Relaxed structures: GaAs0.5Sb0.5/Al0.3125Ga0.6875As0.625Sb0.375 on InP(001)

Each layer is strained to the substrate's lattice, and an alloy is one quasirandom cell.

A superlattice of the two layers (Al9As29Ga39Sb19), relaxed in r2SCAN:
96
Lattice="8.3226 0 0 0 8.3226 0 0 0 34.9553" pbc="T T T"
Ga 4.244 4.174 0.732
Ga 8.241 4.229 0.742
Ga 4.167 8.309 0.861
Ga 8.322 8.278 0.882
As 2.078 0.001 2.248
Sb 2.076 4.168 2.236
As 6.248 4.165 2.191
As 6.247 8.318 2.24
Ga 6.25 2.08 3.615
Ga 6.294 6.239 3.586
Ga 2.077 1.981 3.718
Ga 2.013 6.352 3.697
As 4.195 2.04 5.058
As 8.293 2.055 5.053
As 8.282 6.274 5.058
Sb 4.189 6.261 5.151
Ga 8.315 4.161 6.393
Ga 8.229 0.01 6.49
Ga 4.163 4.018 6.517
Ga 4.272 0.122 6.617
Sb 2.053 0.041 8.044
As 6.288 0.051 8.025
Sb 2.041 4.116 8.033
Sb 6.277 4.129 8.032
Ga 6.246 6.361 9.443
Ga 6.347 1.98 9.563
Ga 2.084 6.236 9.56
Ga 1.959 2.081 9.68
As 8.275 2.047 11.091
Sb 4.191 2.056 11.093
Sb 4.205 6.272 11.089
Sb 8.286 6.263 11.08
Ga 8.208 4.048 12.521
Ga 8.315 0.102 12.6
Ga 4.294 4.161 12.637
Ga 4.161 0.006 12.716
As 2.035 0.045 14.028
As 6.281 0.033 14.029
Sb 2.049 4.131 14.026
As 6.292 4.123 14.079
Ga 6.366 6.27 15.376
Ga 1.935 6.354 15.429
Ga 6.25 2.041 15.501
Ga 2.076 1.98 15.558
Sb 4.163 6.29 16.81
As 4.173 2.014 16.913
As 8.311 2.026 16.922
As 8.3 6.298 16.915
Ga 4.159 4.095 18.219
Ga 8.32 4.158 18.199
Ga 4.18 0.04 18.424
Al 8.304 0.008 18.396
Sb 2.08 4.157 19.775
Sb 6.238 4.166 19.779
As 2.08 8.317 19.792
As 6.244 8.318 19.824
Al 2.166 1.972 21.256
Al 6.155 1.985 21.26
Ga 2.084 6.324 21.282
Al 6.235 6.337 21.304
As 4.159 2.051 22.703
As 0.001 6.279 22.686
As 4.157 6.273 22.678
Sb 0 2.061 22.753
Ga 4.158 4.178 24.06
Al 4.157 8.31 24.093
Ga 0.003 4.285 24.162
Ga 0.002 8.212 24.207
As 2.113 4.202 25.502
As 6.21 4.203 25.502
As 2.115 8.286 25.504
As 6.206 8.283 25.5
Ga 2.084 2.072 26.825
Ga 6.238 2.069 26.827
Ga 2.179 6.256 26.933
Ga 6.145 6.258 26.935
Sb 0.004 2.042 28.411
Sb 4.158 2.066 28.409
Sb 0.003 6.269 28.422
As 4.16 6.28 28.395
Ga 4.165 4.29 29.807
Ga 8.32 4.156 29.926
Ga 4.154 8.215 29.943
Al 0.011 8.313 30.094
Sb 2.126 4.187 31.431
Sb 6.197 4.194 31.437
As 2.13 8.273 31.434
As 6.197 8.273 31.392
Al 6.095 1.943 32.824
Al 2.237 1.962 32.86
Ga 2.087 6.321 32.977
Al 6.236 6.366 32.958
Sb 8.312 2.035 34.248
As 8.308 6.307 34.348
As 4.183 2.025 34.366
As 4.177 6.294 34.356
